Relaxed structures from a DFT study of these cases:
- the reaction Mo(acac)* + Hacac(g) → Mo(acac)2* + 0.5 H2(g) at the added Mo atom (originally bonded to 4 Mo) on Mo(110) with an adatom
- the etch reaction Mo(s) + 2 Hacac(g) → Mo(acac)2(g) + H2(g) of bulk Mo (Im-3m)
- the added Mo atom (originally bonded to 4 Mo) carrying 2 acac on Mo(110) with an adatom
- the added Mo atom (originally bonded to 4 Mo) carrying 1 acac on Mo(110) with an adatom
- the reaction Mo* + 2 Hacac(g) → Mo(acac)2(g) + H2(g) at the added Mo atom (originally bonded to 4 Mo) on Mo(110) with an adatom
- the reaction Mo(acac)2* → Mo(acac)2(g) at the added Mo atom (originally bonded to 4 Mo) on Mo(110) with an adatom

They can include metastable forms and reference structures, such as a clean host or a free molecule. Learned potentials proposed many of the starting structures, and made any amorphous part.

A slab (C10H14Mo76O4, net moment 0.8 μB), relaxed in r2SCAN+rVV10 with the first 25 atoms held:
104
Lattice="15.7201 0 0 7.8601 11.1158 0 0 0 25" pbc="T T F"
Mo 0 0 6
Mo 3.144 0 6
Mo 6.288 0 6
Mo 9.432 0 6
Mo 12.576 0 6
Mo 1.572 2.223 6
Mo 4.716 2.223 6
Mo 7.86 2.223 6
Mo 11.004 2.223 6
Mo 14.148 2.223 6
Mo 3.144 4.446 6
Mo 6.288 4.446 6
Mo 9.432 4.446 6
Mo 12.576 4.446 6
Mo 15.72 4.446 6
Mo 4.716 6.67 6
Mo 7.86 6.67 6
Mo 11.004 6.67 6
Mo 14.148 6.67 6
Mo 17.292 6.67 6
Mo 6.288 8.893 6
Mo 9.432 8.893 6
Mo 12.576 8.893 6
Mo 15.72 8.893 6
Mo 18.864 8.893 6
Mo 1.578 0.001 8.132
Mo 10.988 0.008 8.136
Mo 14.136 0.001 8.13
Mo 3.145 2.217 8.148
Mo 6.277 2.231 8.125
Mo 12.576 2.233 8.13
Mo 7.812 4.431 8.123
Mo 11.005 4.446 8.084
Mo 14.196 4.461 8.122
Mo 9.431 6.659 8.13
Mo 15.731 6.662 8.125
Mo 18.864 6.676 8.148
Mo 7.872 8.892 8.131
Mo 11.02 8.885 8.136
Mo 17.272 8.906 8.143
Mo 20.43 8.892 8.132
Mo 12.595 11.102 8.144
Mo 7.856 0.02 8.165
Mo 9.43 2.229 8.157
Mo 15.721 2.219 8.155
Mo 17.312 4.439 8.153
Mo 4.696 4.453 8.153
Mo 6.287 6.673 8.154
Mo 12.577 6.664 8.156
Mo 14.152 8.872 8.165
Mo 6.279 0.001 10.281
Mo 14.155 2.143 10.263
Mo 1.585 2.198 10.283
Mo 4.697 2.191 10.265
Mo 3.144 4.446 10.277
Mo 6.27 4.437 10.325
Mo 12.607 4.379 10.291
Mo 9.4 4.514 10.293
Mo 15.738 4.456 10.325
Mo 7.852 6.749 10.262
Mo 17.311 6.701 10.265
Mo 20.423 6.695 10.283
Mo 9.419 8.916 10.269
Mo 15.729 8.891 10.281
Mo 18.883 8.905 10.281
Mo 22.003 8.912 10.306
Mo 7.866 11.097 10.307
Mo 10.985 11.103 10.282
Mo 20.449 11.094 10.269
Mo 9.448 0.019 10.383
Mo 7.836 2.217 10.431
Mo 11.015 2.19 10.375
Mo 10.992 6.702 10.375
Mo 14.171 6.676 10.43
Mo 12.561 8.872 10.383
H 15.883 3.862 12.339
Mo 11.004 4.445 12.279
H 6.127 5.032 12.339
H 12.338 9.529 12.292
H 17.558 10.482 12.29
C 9.486 1.655 12.369
C 7.922 3.695 12.387
O 13.073 4.242 12.357
O 8.936 4.649 12.362
C 14.086 5.198 12.384
C 12.519 7.235 12.368
O 10.684 2.383 12.479
O 11.322 6.506 12.479
C 8.214 2.317 12.628
C 13.792 6.575 12.627
C 9.617 0.278 12.974
C 6.667 4.266 12.975
C 15.341 4.627 12.974
C 12.385 8.613 12.974
H 7.472 1.748 13.174
H 5.951 3.493 13.245
H 16.055 5.4 13.247
H 14.534 7.145 13.174
H 10.548 0.226 13.539
H 11.441 8.672 13.516
H 8.765 0.041 13.612
H 13.223 8.84 13.634
H 15.083 4.019 13.847
H 6.923 4.873 13.849

A slab (C10H14Mo76O4, net moment 0.9 μB), relaxed in r2SCAN+rVV10 with the first 25 atoms held:
104
Lattice="15.7201 0 0 7.8601 11.1158 0 0 0 25" pbc="T T F"
Mo 0 0 6
Mo 3.144 0 6
Mo 6.288 0 6
Mo 9.432 0 6
Mo 12.576 0 6
Mo 1.572 2.223 6
Mo 4.716 2.223 6
Mo 7.86 2.223 6
Mo 11.004 2.223 6
Mo 14.148 2.223 6
Mo 3.144 4.446 6
Mo 6.288 4.446 6
Mo 9.432 4.446 6
Mo 12.576 4.446 6
Mo 15.72 4.446 6
Mo 4.716 6.67 6
Mo 7.86 6.67 6
Mo 11.004 6.67 6
Mo 14.148 6.67 6
Mo 17.292 6.67 6
Mo 6.288 8.893 6
Mo 9.432 8.893 6
Mo 12.576 8.893 6
Mo 15.72 8.893 6
Mo 18.864 8.893 6
Mo 1.578 0.001 8.132
Mo 10.989 0.008 8.135
Mo 14.136 0.001 8.13
Mo 3.145 2.216 8.148
Mo 6.277 2.23 8.125
Mo 12.577 2.234 8.13
Mo 7.813 4.431 8.123
Mo 11.005 4.446 8.085
Mo 14.196 4.462 8.122
Mo 9.432 6.659 8.13
Mo 15.731 6.662 8.125
Mo 18.864 6.676 8.148
Mo 7.872 8.892 8.131
Mo 11.019 8.885 8.136
Mo 17.273 8.906 8.143
Mo 20.431 8.892 8.132
Mo 12.596 11.102 8.143
Mo 7.857 0.02 8.165
Mo 9.432 2.228 8.157
Mo 15.721 2.22 8.154
Mo 17.312 4.439 8.153
Mo 4.697 4.453 8.153
Mo 6.287 6.674 8.154
Mo 12.577 6.665 8.157
Mo 14.152 8.872 8.164
Mo 6.278 0.001 10.281
Mo 14.155 2.143 10.263
Mo 1.586 2.197 10.284
Mo 4.697 2.191 10.265
Mo 3.144 4.446 10.278
Mo 6.271 4.438 10.324
Mo 12.608 4.378 10.292
Mo 9.399 4.515 10.295
Mo 15.737 4.456 10.325
Mo 17.312 6.702 10.265
Mo 20.422 6.695 10.284
Mo 7.852 6.75 10.263
Mo 9.419 8.916 10.269
Mo 15.729 8.892 10.281
Mo 18.883 8.905 10.282
Mo 22.002 8.911 10.307
Mo 7.865 11.097 10.307
Mo 10.985 11.104 10.282
Mo 20.448 11.092 10.269
Mo 9.443 0.019 10.381
Mo 7.837 2.215 10.429
Mo 11.015 2.19 10.376
Mo 10.992 6.702 10.376
Mo 14.172 6.677 10.431
Mo 12.56 8.873 10.381
H 15.885 3.865 12.336
Mo 11.004 4.449 12.28
H 6.127 5.018 12.344
H 12.329 9.529 12.29
H 17.374 10.473 12.308
C 9.5 1.655 12.368
C 7.925 3.686 12.384
O 13.071 4.244 12.357
O 8.936 4.644 12.364
C 14.086 5.199 12.38
C 12.52 7.238 12.368
O 10.693 2.389 12.482
O 11.322 6.509 12.48
C 8.223 2.307 12.625
C 13.793 6.577 12.626
C 9.648 0.276 12.972
C 6.669 4.251 12.976
C 15.34 4.628 12.972
C 12.387 8.615 12.974
H 7.489 1.736 13.182
H 5.955 3.475 13.243
H 16.053 5.402 13.247
H 14.53 7.143 13.185
H 10.648 0.17 13.388
H 11.447 8.673 13.523
H 13.23 8.845 13.626
H 8.893 0.103 13.743
H 15.081 4.018 13.843
H 6.924 4.854 13.853

A slab (C10H14Mo76O4, net moment 0.8 μB), relaxed in r2SCAN+rVV10 with the first 25 atoms held:
104
Lattice="15.7201 0 0 7.8601 11.1158 0 0 0 25" pbc="T T F"
Mo 0 0 6
Mo 3.144 0 6
Mo 6.288 0 6
Mo 9.432 0 6
Mo 12.576 0 6
Mo 1.572 2.223 6
Mo 4.716 2.223 6
Mo 7.86 2.223 6
Mo 11.004 2.223 6
Mo 14.148 2.223 6
Mo 3.144 4.446 6
Mo 6.288 4.446 6
Mo 9.432 4.446 6
Mo 12.576 4.446 6
Mo 15.72 4.446 6
Mo 4.716 6.67 6
Mo 7.86 6.67 6
Mo 11.004 6.67 6
Mo 14.148 6.67 6
Mo 17.292 6.67 6
Mo 6.288 8.893 6
Mo 9.432 8.893 6
Mo 12.576 8.893 6
Mo 15.72 8.893 6
Mo 18.864 8.893 6
Mo 1.578 0.001 8.132
Mo 10.989 0.008 8.136
Mo 14.136 0.001 8.131
Mo 3.145 2.216 8.148
Mo 6.277 2.231 8.125
Mo 12.577 2.233 8.13
Mo 7.812 4.431 8.122
Mo 11.005 4.446 8.084
Mo 14.196 4.461 8.123
Mo 9.432 6.659 8.13
Mo 15.731 6.662 8.125
Mo 18.863 6.676 8.148
Mo 7.872 8.892 8.131
Mo 11.019 8.885 8.136
Mo 17.273 8.906 8.144
Mo 20.43 8.892 8.132
Mo 12.595 11.103 8.143
Mo 7.856 0.02 8.165
Mo 9.431 2.229 8.157
Mo 15.721 2.219 8.154
Mo 17.312 4.439 8.153
Mo 4.696 4.453 8.153
Mo 6.287 6.673 8.155
Mo 12.577 6.664 8.156
Mo 14.152 8.873 8.165
Mo 6.279 0.001 10.281
Mo 14.156 2.143 10.263
Mo 1.586 2.197 10.284
Mo 4.697 2.191 10.265
Mo 3.144 4.446 10.277
Mo 6.27 4.436 10.326
Mo 12.607 4.378 10.293
Mo 9.4 4.515 10.293
Mo 15.737 4.455 10.325
Mo 7.853 6.75 10.263
Mo 17.311 6.702 10.265
Mo 20.423 6.695 10.283
Mo 9.419 8.916 10.268
Mo 15.729 8.891 10.281
Mo 18.882 8.905 10.282
Mo 22.003 8.912 10.307
Mo 7.866 11.097 10.307
Mo 10.986 11.104 10.282
Mo 20.449 11.093 10.269
Mo 9.447 0.019 10.382
Mo 7.836 2.217 10.431
Mo 11.015 2.19 10.376
Mo 10.993 6.703 10.376
Mo 14.172 6.676 10.429
Mo 12.562 8.872 10.382
H 15.88 3.866 12.341
Mo 11.002 4.447 12.279
H 6.119 5.028 12.335
H 12.41 9.537 12.295
H 17.539 10.481 12.292
C 9.486 1.657 12.368
C 7.92 3.696 12.382
O 13.07 4.245 12.36
O 8.934 4.651 12.36
C 14.083 5.201 12.384
C 12.515 7.238 12.366
O 10.683 2.385 12.479
O 11.319 6.507 12.48
C 8.213 2.318 12.627
C 13.789 6.58 12.625
C 9.619 0.279 12.974
C 6.665 4.266 12.971
C 15.338 4.632 12.975
C 12.378 8.617 12.972
H 7.473 1.75 13.179
H 5.952 3.492 13.248
H 16.052 5.405 13.247
H 14.528 7.149 13.178
H 10.558 0.223 13.525
H 11.408 8.696 13.461
H 8.775 0.05 13.626
H 13.183 8.818 13.68
H 15.08 4.024 13.849
H 6.922 4.878 13.842

A molecule (C10H14MoO4, net moment 4 μB), relaxed in r2SCAN+rVV10:
29
C10H14MoO4
Mo 0.003 -0.01 0.005
O 0.406 0.489 1.979
C -0.423 0.79 2.903
C 0.197 1.105 4.232
C -1.815 0.842 2.757
C -2.527 0.569 1.582
C -4.024 0.66 1.581
O -2.006 0.234 0.465
H -0.541 1.368 4.986
H 0.906 1.926 4.112
H 0.771 0.241 4.572
H -2.391 1.114 3.63
H -4.425 0.971 2.543
H -4.441 -0.313 1.312
H -4.34 1.364 0.809
O -0.404 -0.503 -1.969
C 0.422 -0.792 -2.899
C -0.202 -1.102 -4.227
C 1.815 -0.835 -2.759
C 2.529 -0.571 -1.584
C 4.027 -0.657 -1.589
O 2.011 -0.251 -0.461
H -0.795 -0.246 -4.553
H -0.894 -1.939 -4.111
H 0.535 -1.344 -4.99
H 2.391 -1.095 -3.637
H 4.427 -0.928 -2.563
H 4.346 -1.392 -0.847
H 4.442 0.304 -1.279

A molecule (C10H14MoO4, net moment 2 μB), relaxed in r2SCAN+rVV10:
29
C10H14MoO4
Mo -0.002 -0.005 -0.003
O -0.73 1.827 0.177
C -1.798 2.396 -0.308
C -1.974 3.827 0.084
C -2.707 1.733 -1.125
C -2.579 0.404 -1.513
C -3.58 -0.269 -2.393
O -1.584 -0.353 -1.142
H -2.878 4.254 -0.346
H -1.112 4.413 -0.244
H -2.021 3.913 1.172
H -3.566 2.286 -1.482
H -4.002 -1.139 -1.883
H -3.094 -0.638 -3.299
H -4.388 0.405 -2.673
O 0.459 -1.126 1.562
C 1.551 -1.752 1.899
C 1.47 -2.498 3.191
C 2.707 -1.733 1.125
C 2.824 -1.052 -0.081
C 4.086 -1.058 -0.88
O 1.851 -0.36 -0.605
H 2.405 -3.004 3.424
H 0.666 -3.236 3.147
H 1.225 -1.81 4.004
H 3.567 -2.282 1.484
H 4.863 -1.649 -0.401
H 4.447 -0.035 -1.014
H 3.895 -1.459 -1.878
